Relaxed surfaces of MoAlGe (F222)

Miller indices refer to the conventional cell with roughly a = 8.3 Å, b = 4.8 Å, c = 8.9 Å. A slab's termination, or an adsorbate's site, needn't be the most stable one. Unless it was free, the lattice is the bulk crystal's, which may come from another functional.

A (311) slab (8 Al, 8 Ge and 8 Mo atoms), relaxed in r2SCAN with the first 12 atoms held:
24
Lattice="5.035 0 0 1.5393 7.635 0 0 0 22.2318" pbc="T T F"
Ge 2.892 7.492 9.631
Mo 5.222 2.384 9.659
Ge 4.057 4.91 9.686
Al 1.539 4.553 10.228
Mo 5.409 7.087 10.244
Al 2.705 1.986 10.26
Ge 0.187 0.819 12.027
Ge 4.057 3.401 11.972
Mo 2.892 5.927 11.999
Al 2.705 0.461 12.568
Mo 1.539 2.996 12.585
Al 5.409 5.53 12.601
Ge 1.48 1.325 7.335
Ge 5.192 3.881 7.313
Mo 4.021 6.414 7.512
Al 3.935 1.005 7.836
Al 1.494 6.058 7.879
Mo 2.689 3.595 7.971
Mo 4.042 1.864 14.196
Ge 2.891 4.276 14.423
Ge 1.546 7.019 14.615
Mo 4.103 6.519 14.665
Al 1.529 1.461 14.932
Al 5.354 4.045 14.876

A (311) slab (8 Al, 8 Ge and 8 Mo atoms), relaxed in r2SCAN with the first 12 atoms held:
24
Lattice="5.035 0 0 1.5393 7.635 0 0 0 22.2318" pbc="T T F"
Ge 1.48 1.325 6.085
Ge 5.192 3.881 6.063
Mo 4.021 6.414 6.262
Al 3.935 1.005 6.586
Al 1.494 6.058 6.629
Mo 2.689 3.595 6.721
Mo 5.222 2.384 8.409
Ge 4.057 4.91 8.436
Ge 2.892 7.492 8.381
Al 2.705 1.986 9.01
Al 1.539 4.553 8.978
Mo 5.409 7.087 8.994
Ge 5.174 0.776 10.843
Ge 4.015 3.374 10.799
Mo 2.934 5.87 11.026
Al 2.665 0.498 11.215
Mo 1.487 2.966 11.294
Al 5.455 5.53 11.284
Mo 3.964 1.786 12.981
Mo 3.958 6.443 13.302
Ge 2.788 4.106 13.365
Ge 1.431 6.974 13.378
Al 5.277 4.006 13.564
Al 1.457 1.449 13.653

A (311) slab (8 Al, 8 Ge and 8 Mo atoms), relaxed in r2SCAN with the first 12 atoms held:
24
Lattice="5.035 0 0 1.5393 7.635 0 0 0 22.2318" pbc="T T F"
Al 1.529 1.461 6.05
Al 5.354 4.045 6.106
Mo 4.103 6.519 6.317
Ge 1.546 7.019 6.367
Ge 2.891 4.276 6.559
Mo 4.042 1.864 6.786
Al 2.705 0.461 8.413
Mo 1.539 2.996 8.397
Al 5.409 5.53 8.381
Ge 0.187 0.819 8.955
Ge 4.057 3.401 9.01
Mo 2.892 5.927 8.982
Mo 5.389 7.073 10.742
Al 2.706 1.967 10.776
Al 1.549 4.539 10.773
Ge 4.075 4.897 11.282
Mo 5.224 2.362 11.364
Ge 2.856 7.467 11.38
Mo 2.698 3.593 13.025
Al 1.487 6.042 13.134
Al 3.938 0.976 13.175
Mo 4.014 6.389 13.472
Ge 1.486 1.311 13.665
Ge 5.199 3.87 13.682

A (311) slab with CO added as an adsorbate (8 Al, 1 C, 8 Ge, 8 Mo and 1 O atoms), relaxed in r2SCAN with the first 12 atoms held:
26
Lattice="5.035 0 0 1.5393 7.635 0 0 0 22.2318" pbc="T T F"
Ge 1.48 1.325 6.085
Ge 5.192 3.881 6.063
Mo 4.021 6.414 6.262
Al 3.935 1.005 6.586
Al 1.494 6.058 6.629
Mo 2.689 3.595 6.721
Mo 5.222 2.384 8.409
Ge 4.057 4.91 8.436
Ge 2.892 7.492 8.381
Al 2.705 1.986 9.01
Al 1.539 4.553 8.978
Mo 5.409 7.087 8.994
Ge 0.172 0.767 10.836
Ge 3.996 3.371 10.795
Mo 2.931 5.887 11.024
Al 2.702 0.494 11.222
Al 5.446 5.522 11.243
Mo 1.471 2.966 11.299
Mo 3.932 1.766 13.161
Ge 2.759 4.134 13.326
Mo 3.951 6.393 13.291
Ge 1.421 6.878 13.352
Al 1.42 1.363 13.529
Al 5.258 4.036 13.52
C 3.814 1.686 15.144
O 3.773 1.629 16.3

A (311) slab with CO added as an adsorbate (8 Al, 1 C, 8 Ge, 8 Mo and 1 O atoms), relaxed in r2SCAN with the first 12 atoms held:
26
Lattice="5.035 0 0 1.5393 7.635 0 0 0 22.2318" pbc="T T F"
Al 1.529 1.461 6.05
Al 5.354 4.045 6.106
Mo 4.103 6.519 6.317
Ge 1.546 7.019 6.367
Ge 2.891 4.276 6.559
Mo 4.042 1.864 6.786
Al 2.705 0.461 8.413
Mo 1.539 2.996 8.397
Al 5.409 5.53 8.381
Ge 0.187 0.819 8.955
Ge 4.057 3.401 9.01
Mo 2.892 5.927 8.982
Al 2.731 1.973 10.778
Al 1.571 4.562 10.81
Mo 5.386 7.083 10.808
Mo 5.255 2.364 11.3
Ge 4.093 4.866 11.272
Ge 2.838 7.499 11.35
Mo 2.728 3.565 13.031
Al 3.982 1.084 13.19
Al 1.638 6.027 13.26
Mo 4.18 6.494 13.437
Ge 1.51 1.335 13.654
Ge 5.215 3.864 13.701
C 4.935 6.735 15.273
O 5.358 6.88 16.339

A (311) slab (8 Al, 8 Ge and 8 Mo atoms), relaxed in HSE06+D4 with the first 12 atoms held:
24
Lattice="5.035 0 0 1.5393 7.635 0 0 0 22.2318" pbc="T T F"
Ge 1.48 1.325 6.085
Ge 5.192 3.881 6.063
Mo 4.021 6.414 6.262
Al 3.935 1.005 6.586
Al 1.494 6.058 6.629
Mo 2.689 3.595 6.721
Mo 5.222 2.384 8.409
Ge 4.057 4.91 8.436
Ge 2.892 7.492 8.381
Al 2.705 1.986 9.01
Al 1.539 4.553 8.978
Mo 5.409 7.087 8.994
Ge 5.168 0.787 10.795
Ge 4.011 3.376 10.759
Mo 2.949 5.866 10.993
Al 2.665 0.491 11.179
Al 5.469 5.528 11.232
Mo 1.478 2.952 11.255
Mo 3.964 1.792 12.91
Mo 3.945 6.412 13.227
Ge 2.782 4.105 13.271
Ge 1.426 6.982 13.297
Al 5.254 3.987 13.49
Al 1.462 1.432 13.589

A (311) slab with CO added as an adsorbate (8 Al, 1 C, 8 Ge, 8 Mo and 1 O atoms), relaxed in HSE06+D4 with the first 12 atoms held:
26
Lattice="5.035 0 0 1.5393 7.635 0 0 0 22.2318" pbc="T T F"
Ge 1.48 1.325 6.085
Ge 5.192 3.881 6.063
Mo 4.021 6.414 6.262
Al 3.935 1.005 6.586
Al 1.494 6.058 6.629
Mo 2.689 3.595 6.721
Mo 5.222 2.384 8.409
Ge 4.057 4.91 8.436
Ge 2.892 7.492 8.381
Al 2.705 1.986 9.01
Al 1.539 4.553 8.978
Mo 5.409 7.087 8.994
Ge 0.169 0.769 10.797
Ge 3.99 3.366 10.761
Mo 2.941 5.889 11.002
Al 2.699 0.488 11.181
Al 5.451 5.527 11.19
Mo 1.458 2.965 11.254
Mo 3.931 1.76 13.094
Ge 2.758 4.129 13.223
Mo 3.935 6.373 13.227
Ge 1.414 6.884 13.281
Al 5.236 4.027 13.438
Al 1.419 1.366 13.458
C 3.82 1.673 15.068
O 3.78 1.611 16.217
